Relaxed surfaces of Pd3Sn2S2 (R-3m)

Miller indices refer to the conventional cell with roughly a = 5.8 Å, c = 13.5 Å. A slab's termination, or an adsorbate's site, needn't be the most stable one. Unless it was free, the lattice is the bulk crystal's, which may come from another functional.

A (0001) slab (12 Pd, 8 S and 8 Sn atoms), relaxed in r2SCAN:
28
Lattice="5.9406 0 0 0 10.2894 0 0 0 23.1951" pbc="T T F"
Sn 0 0.03 7.269
S 2.97 8.533 7.704
S 0 3.444 7.786
Pd 1.513 9.398 9.327
Pd 4.428 9.398 9.327
Pd 0 1.735 9.387
Pd 2.97 6.893 9.436
Pd 1.452 4.269 9.469
Pd 4.488 4.269 9.469
Sn 0 6.819 9.506
Sn 2.97 1.751 9.572
S 0 10.255 10.947
S 2.97 5.159 10.977
Sn 0 3.469 11.604
Sn 2.97 8.536 11.591
S 2.97 1.75 12.248
S 0 6.845 12.218
Sn 0 10.253 13.623
Sn 2.97 5.185 13.69
Pd 1.518 7.735 13.726
Pd 4.423 7.735 13.726
Pd 0 5.112 13.759
Pd 2.97 10.269 13.808
Pd 1.457 2.606 13.868
Pd 4.483 2.606 13.868
S 2.97 8.56 15.409
S 0 3.471 15.491
Sn 2.97 1.685 15.926

A (0001) slab with H added as an adsorbate (1 H, 12 Pd, 8 S and 8 Sn atoms), relaxed in r2SCAN with the first 17 atoms held:
29
Lattice="5.9406 0 0 0 10.2894 0 0 0 23.1951" pbc="T T F"
Sn 0 0.03 6.019
S 0 3.444 6.536
S 2.97 8.533 6.454
Pd 0 1.735 8.137
Pd 1.513 9.398 8.077
Pd 4.428 9.398 8.077
Pd 1.452 4.269 8.219
Pd 4.488 4.269 8.219
Pd 2.97 6.893 8.186
Sn 2.97 1.751 8.322
Sn 0 6.819 8.256
S 2.97 5.159 9.727
S 0 10.255 9.697
Sn 2.97 8.536 10.341
Sn 0 3.469 10.354
S 2.97 1.75 10.998
S 0 6.845 10.968
Sn 5.908 10.242 12.338
Sn 2.964 5.247 12.421
Pd 4.455 7.877 12.416
Pd 5.735 5.123 12.517
Pd 1.555 7.651 12.499
Pd 2.826 0.001 12.612
Pd 4.631 2.4 12.581
Pd 1.58 2.84 12.597
S 5.93 3.474 14.229
S 2.632 8.707 14.382
H 3.888 8.198 14.578
Sn 3.002 1.85 14.654

A (0001) slab with H added as an adsorbate (1 H, 12 Pd, 8 S and 8 Sn atoms), relaxed in r2SCAN with the first 17 atoms held:
29
Lattice="5.9406 0 0 0 10.2894 0 0 0 23.1951" pbc="T T F"
Sn 0 0.03 6.019
S 0 3.444 6.536
S 2.97 8.533 6.454
Pd 0 1.735 8.137
Pd 1.513 9.398 8.077
Pd 4.428 9.398 8.077
Pd 1.452 4.269 8.219
Pd 4.488 4.269 8.219
Pd 2.97 6.893 8.186
Sn 2.97 1.751 8.322
Sn 0 6.819 8.256
S 2.97 5.159 9.727
S 0 10.255 9.697
Sn 2.97 8.536 10.341
Sn 0 3.469 10.354
S 2.97 1.75 10.998
S 0 6.845 10.968
Sn 0 0.055 12.374
Sn 2.97 5.172 12.444
Pd 0 5.104 12.51
Pd 1.466 2.617 12.629
Pd 4.475 2.617 12.629
Pd 1.486 7.741 12.594
Pd 4.454 7.741 12.594
Pd 2.97 10.26 12.565
H 0 7.671 13.523
S 2.97 8.585 14.215
S 0 3.466 14.251
Sn 2.97 1.682 14.681

A (0001) slab with CO added as an adsorbate (1 C, 1 O, 12 Pd, 8 S and 8 Sn atoms), relaxed in r2SCAN with the first 17 atoms held:
30
Lattice="5.9406 0 0 0 10.2894 0 0 0 23.1951" pbc="T T F"
Sn 0 0.03 6.019
S 0 3.444 6.536
S 2.97 8.533 6.454
Pd 0 1.735 8.137
Pd 1.513 9.398 8.077
Pd 4.428 9.398 8.077
Pd 1.452 4.269 8.219
Pd 4.488 4.269 8.219
Pd 2.97 6.893 8.186
Sn 2.97 1.751 8.322
Sn 0 6.819 8.256
S 2.97 5.159 9.727
S 0 10.255 9.697
Sn 2.97 8.536 10.341
Sn 0 3.469 10.354
S 2.97 1.75 10.998
S 0 6.845 10.968
Sn 2.98 5.213 12.442
Pd 5.79 5.105 12.507
Pd 1.566 7.638 12.483
Pd 4.474 7.829 12.482
Sn 5.917 10.241 12.45
Pd 2.808 10.266 12.546
Pd 4.602 2.432 12.603
Pd 1.572 2.789 12.617
S 0.001 3.456 14.23
S 2.974 8.576 14.162
Sn 2.996 1.678 14.659
C 5.886 9.972 15.46
O 0.003 9.511 16.486

A (0001) slab (12 Pd, 8 S and 8 Sn atoms), relaxed in r2SCAN with the first 17 atoms held:
28
Lattice="5.9406 0 0 0 10.2894 0 0 0 23.1951" pbc="T T F"
Sn 0 0.03 6.019
S 0 3.444 6.536
S 2.97 8.533 6.454
Pd 0 1.735 8.137
Pd 1.513 9.398 8.077
Pd 4.428 9.398 8.077
Pd 1.452 4.269 8.219
Pd 4.488 4.269 8.219
Pd 2.97 6.893 8.186
Sn 2.97 1.751 8.322
Sn 0 6.819 8.256
S 2.97 5.159 9.727
S 0 10.255 9.697
Sn 2.97 8.536 10.341
Sn 0 3.469 10.354
S 2.97 1.75 10.998
S 0 6.845 10.968
Sn 2.986 5.217 12.444
Sn 5.916 10.228 12.378
Pd 5.777 5.106 12.505
Pd 1.574 7.625 12.48
Pd 4.478 7.842 12.479
Pd 2.775 10.269 12.546
Pd 4.617 2.404 12.603
Pd 1.589 2.816 12.61
S 0.006 3.46 14.225
S 2.972 8.576 14.157
Sn 2.988 1.687 14.658

A (0001) slab with H added as an adsorbate (1 H, 12 Pd, 8 S and 8 Sn atoms), relaxed in HSE06+D4 with the first 17 atoms held:
29
Lattice="5.9406 0 0 0 10.2894 0 0 0 23.1951" pbc="T T F"
Sn 0 0.03 6.019
S 0 3.444 6.536
S 2.97 8.533 6.454
Pd 0 1.735 8.137
Pd 1.513 9.398 8.077
Pd 4.428 9.398 8.077
Pd 1.452 4.269 8.219
Pd 4.488 4.269 8.219
Pd 2.97 6.893 8.186
Sn 2.97 1.751 8.322
Sn 0 6.819 8.256
S 2.97 5.159 9.727
S 0 10.255 9.697
Sn 2.97 8.536 10.341
Sn 0 3.469 10.354
S 2.97 1.75 10.998
S 0 6.845 10.968
Sn 5.909 10.277 12.288
Sn 2.967 5.224 12.378
Pd 4.452 7.857 12.405
Pd 2.861 0 12.541
Pd 4.587 2.46 12.539
Pd 1.536 2.778 12.537
Pd 5.779 5.128 12.49
Pd 1.541 7.663 12.468
S 5.933 3.455 14.17
S 2.673 8.717 14.295
H 3.924 8.209 14.512
Sn 2.971 1.836 14.603

A (0001) slab (12 Pd, 8 S and 8 Sn atoms), relaxed in HSE06+D4 with the first 17 atoms held:
28
Lattice="5.9406 0 0 0 10.2894 0 0 0 23.1951" pbc="T T F"
Sn 0 0.03 6.019
S 0 3.444 6.536
S 2.97 8.533 6.454
Pd 0 1.735 8.137
Pd 1.513 9.398 8.077
Pd 4.428 9.398 8.077
Pd 1.452 4.269 8.219
Pd 4.488 4.269 8.219
Pd 2.97 6.893 8.186
Sn 2.97 1.751 8.322
Sn 0 6.819 8.256
S 2.97 5.159 9.727
S 0 10.255 9.697
Sn 2.97 8.536 10.341
Sn 0 3.469 10.354
S 2.97 1.75 10.998
S 0 6.845 10.968
Sn 5.914 10.247 12.328
Sn 2.976 5.223 12.401
Pd 4.478 7.83 12.447
Pd 4.595 2.435 12.545
Pd 5.805 5.115 12.478
Pd 1.554 7.652 12.454
Pd 2.81 10.261 12.473
Pd 1.558 2.775 12.551
S 2.975 8.592 14.095
S 0.005 3.435 14.162
Sn 2.979 1.662 14.604

A (0001) slab with CO added as an adsorbate (1 C, 1 O, 12 Pd, 8 S and 8 Sn atoms), relaxed in HSE06+D4 with the first 17 atoms held:
30
Lattice="5.9406 0 0 0 10.2894 0 0 0 23.1951" pbc="T T F"
Sn 0 0.03 6.019
S 0 3.444 6.536
S 2.97 8.533 6.454
Pd 0 1.735 8.137
Pd 1.513 9.398 8.077
Pd 4.428 9.398 8.077
Pd 1.452 4.269 8.219
Pd 4.488 4.269 8.219
Pd 2.97 6.893 8.186
Sn 2.97 1.751 8.322
Sn 0 6.819 8.256
S 2.97 5.159 9.727
S 0 10.255 9.697
Sn 2.97 8.536 10.341
Sn 0 3.469 10.354
S 2.97 1.75 10.998
S 0 6.845 10.968
Sn 5.932 0.012 12.386
Sn 2.97 5.217 12.402
Pd 4.452 7.773 12.449
Pd 5.897 5.117 12.483
Pd 1.524 7.706 12.451
Pd 2.918 10.255 12.473
Pd 4.524 2.547 12.556
Pd 1.485 2.652 12.562
S 2.973 8.584 14.098
S 0.001 3.435 14.173
Sn 2.979 1.64 14.611
C 5.937 10.005 15.372
O 0.026 9.508 16.377
